Relaxed structures: Pnma YCuS2(100) on P42/mnm MgF2(110)

3 cells of YCuS2(100) on 4 of MgF2(110), with [001] along [1-10]; the film is strained by +4.1% and +2.7% in the plane and −3.4% along its normal. The learned potential PET-MAD placed the film on the substrate, for up to three pairs of terminations. DFT then relaxed up to 6 Å on each side of the interface, with the rest of the substrate held and the rest of the film rigid, and the same atoms of each slab alone.

The strained slab of Pnma YCuS2(100) alone (18 Cu, 36 S and 18 Y atoms), relaxed in r2SCAN+rVV10:
72
Lattice="0 6.4861 0 -12.1067 0 0 0 0 32" pbc="T T F"
S -9.669 5.975 6.87
S -1.573 6.038 6.88
S -5.648 6.078 6.893
Y -11.701 4.711 7.914
Y -7.619 4.731 7.917
Y -3.609 4.791 7.919
Cu -9.927 0.636 8.794
Cu -5.959 0.74 8.822
Cu -1.63 0.541 8.938
S -5.539 2.987 8.941
S -9.662 2.93 8.97
S -1.582 2.926 8.967
Cu -11.801 2.058 10.114
Cu -3.655 2.062 10.087
S -11.662 6.168 10.142
S -7.586 6.133 10.168
S -3.532 6.173 10.177
Cu -8.068 1.874 10.275
Y -9.634 4.513 11.306
Y -5.56 4.513 11.301
Y -1.563 4.508 11.301
S -11.644 3 12.201
S -7.608 3 12.201
S -3.572 3 12.201
S -9.625 6.245 13.368
S -5.589 6.245 13.368
S -1.554 6.245 13.368
Y -11.643 1.271 14.27
Y -7.607 1.271 14.27
Y -3.571 1.271 14.27
Cu -9.626 5.263 15.443
Cu -5.59 5.263 15.443
Cu -1.555 5.263 15.443
S -9.625 2.869 15.502
S -5.59 2.869 15.502
S -1.554 2.869 15.502
S -11.643 6.119 16.536
S -7.608 6.119 16.536
S -3.572 6.119 16.536
Cu -11.643 3.724 16.594
Cu -7.608 3.724 16.594
Cu -3.572 3.724 16.594
Y -9.625 1.233 17.769
Y -5.589 1.233 17.769
Y -1.554 1.233 17.769
S -11.643 2.745 18.671
S -7.607 2.745 18.671
S -3.571 2.745 18.671
S -9.625 5.987 19.836
S -5.59 5.987 19.836
S -1.554 5.987 19.836
Y -11.642 4.487 20.725
Y -7.606 4.487 20.725
Y -3.571 4.487 20.725
Cu -9.624 0.453 21.946
Cu -5.588 0.453 21.946
Cu -1.553 0.453 21.946
S -9.624 2.832 21.887
S -5.589 2.832 21.887
S -1.553 2.832 21.887
S -11.643 6.1 23.027
S -7.608 6.1 23.027
S -3.572 6.1 23.027
Cu -11.626 2.017 23.106
Cu -7.59 2.017 23.106
Cu -3.555 2.017 23.106
Y -9.621 4.289 24.096
Y -5.585 4.289 24.096
Y -1.549 4.289 24.096
S -11.639 3.043 25.147
S -7.603 3.043 25.147
S -3.568 3.043 25.147
